Relaxed crystal structures

Sc6Ni24Ge12B (P2/m), no spin, relaxed in r2SCAN:
{"group": "P2/m", "cell": {"a": 7.136, "b": 11.003, "c": 7.194, "beta": 91.17}, "sites": [["Sc", "1a", 0, 0, 0], ["Sc", "1h", 0.5, 0.5, 0.5], ["Sc", "2i", 0, 0.3351, 0], ["Sc", "2l", 0.5, 0.1771, 0.5], ["Ni", "2m", 0.2375, 0, 0.4128], ["Ni", "2m", 0.404, 0, 0.1297], ["Ni", "2n", 0.0837, 0.5, 0.6552], ["Ni", "2n", 0.3395, 0.5, 0.9148], ["Ni", "4o", 0.0797, 0.1506, 0.6551], ["Ni", "4o", 0.1544, 0.3313, 0.4107], ["Ni", "4o", 0.3421, 0.1753, 0.9128], ["Ni", "4o", 0.4184, 0.3383, 0.1615], ["Ge", "2m", 0.3032, 0, 0.7359], ["Ge", "2n", 0.2165, 0.5, 0.22], ["Ge", "4o", 0.2219, 0.17, 0.2113], ["Ge", "4o", 0.2704, 0.3329, 0.7145], ["B", "1c", 0, 0, 0.5]]}
